Relaxed structures from a DFT study of BHOC(CH3)(CHC(CH3)(O)) adsorbed on Cu(111)

They can include metastable forms and reference structures, such as a clean host or a free molecule. Learned potentials proposed many of the starting structures, and made any amorphous part.

A slab (BC5Cu64H8O2), relaxed in rev-vdW-DF2 with the first 32 atoms held:
80
Lattice="10.2041 0 0 -5.102 8.837 0 0 0 25" pbc="T T F"
Cu 1.276 0.736 6
Cu 3.826 0.736 6
Cu 6.378 0.736 6
Cu 8.929 0.736 6
Cu 0 2.946 6
Cu 2.551 2.946 6
Cu 5.102 2.946 6
Cu 7.653 2.946 6
Cu -1.276 5.155 6
Cu 1.275 5.155 6
Cu 3.826 5.155 6
Cu 6.378 5.155 6
Cu -2.551 7.364 6
Cu 0 7.364 6
Cu 2.551 7.364 6
Cu 5.102 7.364 6
Cu 0 0 8.083
Cu 2.551 0 8.083
Cu 5.102 0 8.083
Cu 7.653 0 8.083
Cu -1.276 2.209 8.083
Cu 1.275 2.209 8.083
Cu 3.826 2.209 8.083
Cu 6.378 2.209 8.083
Cu -2.551 4.418 8.083
Cu 0 4.418 8.083
Cu 2.551 4.418 8.083
Cu 5.102 4.418 8.083
Cu -3.827 6.628 8.083
Cu -1.276 6.628 8.083
Cu 1.276 6.628 8.083
Cu 3.826 6.628 8.083
Cu -0.037 1.486 10.139
Cu 2.509 1.496 10.135
Cu 5.07 1.496 10.13
Cu 7.624 1.491 10.142
Cu -1.309 3.698 10.136
Cu 1.235 3.703 10.137
Cu 6.349 3.704 10.146
Cu -0.029 5.919 10.141
Cu 2.534 5.91 10.128
Cu 1.241 8.112 10.147
Cu 3.788 3.723 10.181
Cu -2.591 5.932 10.162
Cu 5.049 5.908 10.181
Cu -3.849 8.117 10.17
Cu -1.312 8.108 10.18
Cu 3.784 8.118 10.155
Cu 1.22 0.779 12.204
Cu 3.786 0.793 12.158
Cu 6.341 0.771 12.18
Cu 8.876 0.76 12.212
Cu -0.05 2.968 12.198
Cu 2.492 2.958 12.206
Cu 5.072 2.965 12.204
Cu 7.616 2.965 12.214
Cu -1.316 5.164 12.16
Cu 1.245 5.175 12.175
Cu 6.343 5.169 12.199
Cu -0.039 7.402 12.248
Cu 2.496 7.378 12.248
Cu 5.059 7.412 12.198
Cu 3.793 5.172 12.338
Cu -2.603 7.386 12.326
B 2.409 5.848 13.809
H 3.559 5.429 14.132
O -2.337 7.64 14.598
H -0.547 4.482 14.656
H 0.867 8.402 14.829
C 0.035 7.694 14.867
O 1.658 5.991 14.975
C 0.349 6.376 15.045
C -1.319 8.251 14.978
H 4.444 1.462 15.197
H 2.672 1.207 15.397
C -0.56 5.268 15.436
C 3.667 0.787 15.589
H -1.59 5.609 15.578
H -0.17 4.803 16.356
H 3.826 0.708 16.679

A slab (BC5Cu64H8O2), relaxed in rev-vdW-DF2 with the first 32 atoms held:
80
Lattice="10.2041 0 0 -5.102 8.837 0 0 0 25" pbc="T T F"
Cu 1.276 0.736 6
Cu 3.826 0.736 6
Cu 6.378 0.736 6
Cu 8.929 0.736 6
Cu 0 2.946 6
Cu 2.551 2.946 6
Cu 5.102 2.946 6
Cu 7.653 2.946 6
Cu -1.276 5.155 6
Cu 1.275 5.155 6
Cu 3.826 5.155 6
Cu 6.378 5.155 6
Cu -2.551 7.364 6
Cu 0 7.364 6
Cu 2.551 7.364 6
Cu 5.102 7.364 6
Cu 0 0 8.083
Cu 2.551 0 8.083
Cu 5.102 0 8.083
Cu 7.653 0 8.083
Cu -1.276 2.209 8.083
Cu 1.275 2.209 8.083
Cu 3.826 2.209 8.083
Cu 6.378 2.209 8.083
Cu -2.551 4.418 8.083
Cu 0 4.418 8.083
Cu 2.551 4.418 8.083
Cu 5.102 4.418 8.083
Cu -3.827 6.628 8.083
Cu -1.276 6.628 8.083
Cu 1.276 6.628 8.083
Cu 3.826 6.628 8.083
Cu -0.033 1.488 10.135
Cu 2.518 1.495 10.139
Cu 5.07 1.496 10.136
Cu 7.618 1.491 10.136
Cu 3.797 3.702 10.142
Cu -2.576 5.904 10.126
Cu -3.877 8.117 10.143
Cu -1.319 8.121 10.133
Cu 1.246 8.127 10.133
Cu -1.316 3.711 10.151
Cu 1.247 3.719 10.172
Cu 6.338 3.72 10.153
Cu -0.031 5.902 10.189
Cu 2.503 5.907 10.178
Cu 5.07 5.923 10.161
Cu 3.813 8.105 10.184
Cu 1.239 0.777 12.193
Cu 3.785 0.771 12.198
Cu 6.327 0.774 12.209
Cu 8.873 0.776 12.204
Cu -0.05 2.95 12.161
Cu 2.521 2.96 12.206
Cu 5.064 2.977 12.21
Cu 7.597 2.964 12.188
Cu -1.328 5.169 12.243
Cu 3.78 5.162 12.188
Cu 6.348 5.197 12.248
Cu -2.602 7.398 12.166
Cu -0.044 7.42 12.167
Cu 2.492 7.404 12.2
Cu 1.239 5.186 12.337
Cu 5.039 7.407 12.344
B -3.769 6.73 13.798
H 5.282 7.148 14.119
O 0.97 4.95 14.584
H -0.8 8.11 14.663
H -2.236 4.196 14.824
C -1.401 4.9 14.86
C -0.051 4.337 14.961
C -1.709 6.22 15.041
O -3.015 6.612 14.966
H -0.742 2.3 15.216
H 1.042 2.521 15.327
C -0.796 7.321 15.44
C 0.066 2.961 15.565
H 0.231 6.974 15.586
H -1.188 7.786 16.359
H -0.033 3.047 16.661

A slab (BC5Cu64H8O2), relaxed in rev-vdW-DF2 with the first 32 atoms held:
80
Lattice="10.2041 0 0 -5.102 8.837 0 0 0 25" pbc="T T F"
Cu 1.276 0.736 6
Cu 3.826 0.736 6
Cu 6.378 0.736 6
Cu 8.929 0.736 6
Cu 0 2.946 6
Cu 2.551 2.946 6
Cu 5.102 2.946 6
Cu 7.653 2.946 6
Cu -1.276 5.155 6
Cu 1.275 5.155 6
Cu 3.826 5.155 6
Cu 6.378 5.155 6
Cu -2.551 7.364 6
Cu 0 7.364 6
Cu 2.551 7.364 6
Cu 5.102 7.364 6
Cu 0 0 8.083
Cu 2.551 0 8.083
Cu 5.102 0 8.083
Cu 7.653 0 8.083
Cu -1.276 2.209 8.083
Cu 1.275 2.209 8.083
Cu 3.826 2.209 8.083
Cu 6.378 2.209 8.083
Cu -2.551 4.418 8.083
Cu 0 4.418 8.083
Cu 2.551 4.418 8.083
Cu 5.102 4.418 8.083
Cu -3.827 6.628 8.083
Cu -1.276 6.628 8.083
Cu 1.276 6.628 8.083
Cu 3.826 6.628 8.083
Cu -0.04 1.495 10.139
Cu 2.517 1.493 10.149
Cu 7.624 1.494 10.138
Cu 1.241 3.697 10.146
Cu 6.344 3.697 10.148
Cu 2.52 5.914 10.142
Cu 5.066 5.913 10.141
Cu -3.852 8.115 10.147
Cu -1.31 8.126 10.142
Cu 3.791 8.127 10.139
Cu 5.067 1.494 10.15
Cu -1.312 3.725 10.188
Cu 3.793 3.702 10.153
Cu -2.577 5.902 10.167
Cu -0.042 5.903 10.164
Cu 1.232 8.118 10.153
Cu 1.223 0.766 12.192
Cu 3.78 0.78 12.216
Cu 6.336 0.766 12.194
Cu 8.883 0.761 12.216
Cu -0.038 2.963 12.208
Cu 2.51 2.967 12.22
Cu 5.055 2.967 12.225
Cu 7.6 2.963 12.209
Cu 1.261 5.168 12.185
Cu 3.782 5.181 12.216
Cu 6.301 5.168 12.187
Cu -2.582 7.394 12.215
Cu -0.067 7.392 12.214
Cu 2.508 7.392 12.195
Cu 5.053 7.392 12.194
Cu -1.32 5.197 12.346
H -1.322 5.246 14.171
B -1.301 6.497 14.155
H 6.889 0.125 14.728
H 0.793 0.239 14.684
O -2.511 7.035 14.794
O -0.086 6.999 14.81
C -2.488 8.242 15.34
C -0.079 8.207 15.354
C 3.827 0.064 15.537
C -3.815 8.81 15.649
C 1.262 8.732 15.684
H 3.839 1.069 15.954
H -4.46 8.058 16.126
H 1.865 7.964 16.19
H 6.313 0.809 16.287
H 1.357 0.876 16.266

A slab (BC5Cu64H8O2), relaxed in rev-vdW-DF2 with the first 32 atoms held:
80
Lattice="10.2041 0 0 -5.102 8.837 0 0 0 25" pbc="T T F"
Cu 1.276 0.736 6
Cu 3.826 0.736 6
Cu 6.378 0.736 6
Cu 8.929 0.736 6
Cu 0 2.946 6
Cu 2.551 2.946 6
Cu 5.102 2.946 6
Cu 7.653 2.946 6
Cu -1.276 5.155 6
Cu 1.275 5.155 6
Cu 3.826 5.155 6
Cu 6.378 5.155 6
Cu -2.551 7.364 6
Cu 0 7.364 6
Cu 2.551 7.364 6
Cu 5.102 7.364 6
Cu 0 0 8.083
Cu 2.551 0 8.083
Cu 5.102 0 8.083
Cu 7.653 0 8.083
Cu -1.276 2.209 8.083
Cu 1.275 2.209 8.083
Cu 3.826 2.209 8.083
Cu 6.378 2.209 8.083
Cu -2.551 4.418 8.083
Cu 0 4.418 8.083
Cu 2.551 4.418 8.083
Cu 5.102 4.418 8.083
Cu -3.827 6.628 8.083
Cu -1.276 6.628 8.083
Cu 1.276 6.628 8.083
Cu 3.826 6.628 8.083
Cu 7.616 1.494 10.135
Cu -1.312 3.698 10.145
Cu 1.239 3.699 10.143
Cu 6.344 3.693 10.133
Cu -2.589 5.915 10.138
Cu -0.035 5.909 10.138
Cu -3.869 8.117 10.131
Cu -1.305 8.134 10.142
Cu 1.236 8.123 10.132
Cu -0.019 1.485 10.152
Cu 2.527 1.488 10.164
Cu 5.042 1.485 10.181
Cu 3.795 3.717 10.177
Cu 2.526 5.898 10.167
Cu 5.058 5.915 10.188
Cu 3.801 8.12 10.15
Cu 6.346 0.764 12.2
Cu 8.877 0.777 12.19
Cu -0.045 2.962 12.21
Cu 2.493 2.991 12.195
Cu 5.071 2.976 12.204
Cu 7.614 2.968 12.212
Cu -1.318 5.176 12.197
Cu 1.216 5.176 12.204
Cu 6.348 5.16 12.175
Cu -2.592 7.386 12.171
Cu -0.036 7.374 12.197
Cu 2.49 7.403 12.16
Cu 5.047 7.402 12.239
Cu 1.232 0.746 12.254
Cu 3.8 0.77 12.33
Cu 3.783 5.177 12.327
B -2.556 8.724 13.794
H 3.481 0.698 14.091
H -2.882 5.499 14.674
O 3.714 5.57 14.659
H 4.685 8.719 14.843
C 4.87 7.643 14.899
C 3.701 6.762 15.019
O -3.041 8.172 14.975
C -4.04 7.242 15.069
H 2.248 8.355 15.128
C 6.659 5.899 15.465
H 1.596 6.709 15.453
H 5.841 5.192 15.632
C 2.453 7.378 15.597
H -2.925 6.005 16.37
H 2.602 7.562 16.674

A slab (BC5Cu64H8O2), relaxed in rev-vdW-DF2 with the first 32 atoms held:
80
Lattice="10.2041 0 0 -5.102 8.837 0 0 0 25" pbc="T T F"
Cu 1.276 0.736 6
Cu 3.826 0.736 6
Cu 6.378 0.736 6
Cu 8.929 0.736 6
Cu 0 2.946 6
Cu 2.551 2.946 6
Cu 5.102 2.946 6
Cu 7.653 2.946 6
Cu -1.276 5.155 6
Cu 1.275 5.155 6
Cu 3.826 5.155 6
Cu 6.378 5.155 6
Cu -2.551 7.364 6
Cu 0 7.364 6
Cu 2.551 7.364 6
Cu 5.102 7.364 6
Cu 0 0 8.083
Cu 2.551 0 8.083
Cu 5.102 0 8.083
Cu 7.653 0 8.083
Cu -1.276 2.209 8.083
Cu 1.275 2.209 8.083
Cu 3.826 2.209 8.083
Cu 6.378 2.209 8.083
Cu -2.551 4.418 8.083
Cu 0 4.418 8.083
Cu 2.551 4.418 8.083
Cu 5.102 4.418 8.083
Cu -3.827 6.628 8.083
Cu -1.276 6.628 8.083
Cu 1.276 6.628 8.083
Cu 3.826 6.628 8.083
Cu -0.029 1.491 10.145
Cu 7.614 1.496 10.142
Cu -1.309 3.7 10.148
Cu 1.241 3.699 10.145
Cu 6.345 3.702 10.142
Cu -2.586 5.909 10.142
Cu -0.04 5.913 10.14
Cu 2.517 5.913 10.144
Cu 5.069 5.909 10.142
Cu 3.791 8.12 10.143
Cu 2.53 1.486 10.153
Cu 5.051 1.485 10.182
Cu 3.788 3.701 10.152
Cu -3.863 8.125 10.151
Cu -1.312 8.136 10.179
Cu 1.242 8.12 10.152
Cu 1.25 0.785 12.222
Cu 6.344 0.759 12.209
Cu 8.886 0.76 12.186
Cu -0.064 2.975 12.219
Cu 2.497 2.966 12.208
Cu 5.078 2.99 12.195
Cu 7.61 2.968 12.216
Cu -1.318 5.176 12.214
Cu 1.231 5.184 12.188
Cu 3.779 5.185 12.202
Cu 6.329 5.18 12.214
Cu -2.603 7.357 12.191
Cu -0.035 7.379 12.207
Cu 2.51 7.388 12.223
Cu 5.051 7.389 12.194
Cu 3.762 0.769 12.348
H 3.723 0.777 14.197
B 2.592 1.304 14.172
H 1.632 5.159 14.71
O 1.608 0.439 14.841
O 2.639 2.635 14.8
H 4.1 8.49 14.76
C 1.547 3.148 15.342
C 0.521 0.97 15.374
C 0.419 2.352 15.539
C 9.66 0.003 15.713
C 1.628 4.587 15.666
H -0.488 2.785 15.954
H 2.581 4.816 16.166
H 4.981 7.95 16.2
H 8.877 0.454 16.334
H 0.779 4.922 16.273
